Relaxed structures: P21/m PbTi3O7(100) on Pm-3m SrTiO3(110)

1 cell of PbTi3O7(100) on 2 of SrTiO3(110), with [010] along [001]; the film is strained by +2.9% and +2.5% in the plane and −2.0% along its normal. The learned potential PET-MAD placed the film on the substrate, for up to three pairs of terminations. DFT then relaxed up to 6 Å on each side of the interface, with the rest of the substrate held and the rest of the film rigid, and the same atoms of each slab alone.

The interface (84 O, 6 Pb, 14 Sr and 32 Ti atoms), relaxed in r2SCAN+rVV10:
136
Lattice="3.902 0 0 0 11.0365 0 0 0 51.84" pbc="T T F"
O 1.954 4.438 6.542
O 1.954 9.956 6.542
O 0.002 2.602 7.448
O 0.002 8.12 7.448
Sr 0.001 0.075 7.625
Ti 1.952 3.034 7.571
Sr 0.001 5.593 7.625
Ti 1.952 8.552 7.571
O 1.952 1.203 8.861
O 1.952 6.721 8.861
O 1.95 3.964 9.121
O 1.95 9.482 9.121
Ti 1.953 0.065 10.348
Ti 1.953 5.583 10.348
Sr 0.001 2.793 10.395
O 0 5.502 10.356
Sr 0.001 8.312 10.395
O 0 11.02 10.356
O 1.951 1.38 11.741
O 1.951 4.139 11.741
O 1.951 6.898 11.741
O 1.951 9.657 11.741
Sr 0 0 13.121
O 0 2.759 13.121
Ti 1.951 2.759 13.121
Sr 0 5.518 13.121
O 0 8.277 13.121
Ti 1.951 8.277 13.121
O 1.951 1.38 14.5
O 1.951 4.139 14.5
O 1.951 6.898 14.5
O 1.951 9.657 14.5
O 0 0 15.88
Ti 1.951 0 15.88
Sr 0 2.759 15.88
O 0 5.518 15.88
Ti 1.951 5.518 15.88
Sr 0 8.277 15.88
O 1.951 1.38 17.259
O 1.951 4.139 17.259
O 1.951 6.898 17.259
O 1.951 9.657 17.259
Sr 0 0 18.639
O 0 2.759 18.639
Ti 1.951 2.759 18.639
Sr 0 5.518 18.639
O 0 8.277 18.639
Ti 1.951 8.277 18.639
O 1.961 4.149 19.961
O 1.963 6.907 20.011
O 1.957 1.386 20.066
O 1.958 9.628 20.061
O 0.019 5.517 21.267
Ti 1.948 0.004 21.421
Sr 3.887 2.768 21.36
Ti 1.857 5.528 21.354
Sr 3.87 8.25 21.395
O 0.013 11.004 21.38
O 1.958 4.02 22.582
O 1.963 6.876 22.749
O 1.971 1.252 22.888
O 1.981 9.674 22.91
Ti 1.934 2.963 23.998
Ti 1.885 8.108 24.049
Sr 0.011 10.997 24.011
O 0.022 2.541 24.137
O 0.038 8.366 24.102
O 1.978 3.969 25.498
O 1.993 7.488 25.841
Sr 0.025 5.375 26.212
O 0.042 10.812 26.47
Pb 1.991 2.044 27.025
O 0.039 3.199 27.508
Ti 1.983 7.765 27.677
O 0.04 8.149 27.736
O 1.983 5.912 27.841
Ti 0.039 10.181 28.07
O 1.99 9.72 28.382
O 0.034 0.88 28.995
O 1.99 3.43 29.342
Ti 0.032 3.251 29.352
O 0.036 5.13 29.68
Ti 1.989 5.552 29.762
O 1.99 7.425 29.87
O 0.04 9.589 30.364
Ti 1.993 9.219 30.651
O 1.987 0.154 30.919
Ti 0.045 0.527 30.905
O 0.046 2.418 31.061
O 1.984 5.128 31.584
O 1.999 8.773 32.343
Pb 0.036 6.279 32.569
Pb 1.974 3.022 32.651
O 0.029 0.527 32.871
O 0.052 4.21 33.658
O 1.974 6.878 34.202
Ti 1.939 8.713 34.276
O 0.045 9.117 34.281
Ti 0.031 0.095 34.572
O 1.987 10.713 34.877
O 0.026 1.913 35.337
Ti 3.893 3.993 35.502
O 1.999 4.332 35.629
O 0.035 5.936 35.974
Ti 2.003 6.279 36.104
O 1.996 8.352 36.267
O 0.039 10.59 36.725
Ti 1.996 10.171 37.029
O 1.983 1.151 37.323
Ti 0.086 1.554 37.323
O 0.063 3.39 37.402
O 1.981 6.054 37.947
O 1.999 9.737 38.731
Pb 1.974 3.986 39.039
Pb 0.036 7.243 38.958
O 0.029 1.492 39.26
O 0.036 5.176 40.128
O 1.969 7.821 40.588
Ti 1.982 9.652 40.649
O 0.048 10.053 40.628
Ti 0.043 0.952 40.915
O 2 0.627 41.226
O 0.037 2.806 41.7
Ti 3.89 5.108 42.005
O 1.976 5.391 42.108
O 0.013 6.986 42.443
Ti 1.942 7.334 42.568
O 2.002 9.357 42.562
O 0.063 0.449 43.142
Ti 2.016 0.079 43.47
Ti 0.055 2.549 43.492
O 2.006 2.05 43.842
O 0.039 4.279 43.762
O 1.937 7.472 44.379
O 2.112 10.341 45.033
Pb 3.619 8.588 45.305

The strained slab of P21/m PbTi3O7(100) alone (42 O, 6 Pb and 18 Ti atoms), relaxed in r2SCAN+rVV10:
66
Lattice="3.902 0 0 0 11.0365 0 0 0 32" pbc="T T F"
Pb 1.66 1.659 6.509
O 0.164 10.948 6.76
O 3.889 2.782 7.412
O 1.98 5.984 8.037
O 0.051 8.213 7.968
Ti 2.002 7.715 8.315
Ti 0.065 10.184 8.324
O 2.012 9.816 8.656
O 0.047 0.9 9.229
Ti 3.887 2.922 9.221
O 1.963 3.272 9.345
O 0.015 4.858 9.683
Ti 1.957 5.147 9.787
O 1.993 7.466 10.1
O 0.052 9.631 10.568
Ti 2.003 9.313 10.882
Ti 0.056 0.611 11.148
O 1.996 0.208 11.164
O 0.035 2.442 11.203
O 1.972 5.088 11.665
O 1.998 8.769 12.538
Pb 1.973 3.018 12.845
Pb 0.035 6.274 12.764
O 0.028 0.523 13.066
O 0.051 4.205 13.852
O 1.972 6.873 14.396
Ti 1.937 8.709 14.471
O 0.043 9.112 14.476
Ti 0.03 0.09 14.767
O 1.985 10.708 15.072
O 0.024 1.908 15.531
Ti 3.891 3.988 15.697
O 1.997 4.328 15.824
O 0.033 5.931 16.169
Ti 2.002 6.274 16.299
O 1.994 8.348 16.462
O 0.038 10.586 16.92
Ti 1.994 10.166 17.224
O 1.982 1.146 17.518
Ti 0.084 1.549 17.518
O 0.062 3.385 17.596
O 1.979 6.049 18.142
O 1.998 9.733 18.926
Pb 1.973 3.982 19.233
Pb 0.035 7.239 19.152
O 0.028 1.487 19.454
O 0.034 5.171 20.323
O 1.968 7.817 20.783
Ti 1.981 9.648 20.844
O 0.046 10.048 20.822
Ti 0.041 0.947 21.11
O 1.998 0.622 21.42
O 0.035 2.801 21.895
Ti 3.889 5.103 22.2
O 1.974 5.386 22.303
O 0.012 6.982 22.638
Ti 1.941 7.33 22.762
O 2.001 9.353 22.757
O 0.062 0.444 23.337
Ti 2.014 0.074 23.665
Ti 0.054 2.544 23.687
O 2.005 2.046 24.037
O 0.038 4.274 23.957
O 1.935 7.468 24.573
O 2.111 10.336 25.228
Pb 3.617 8.583 25.5
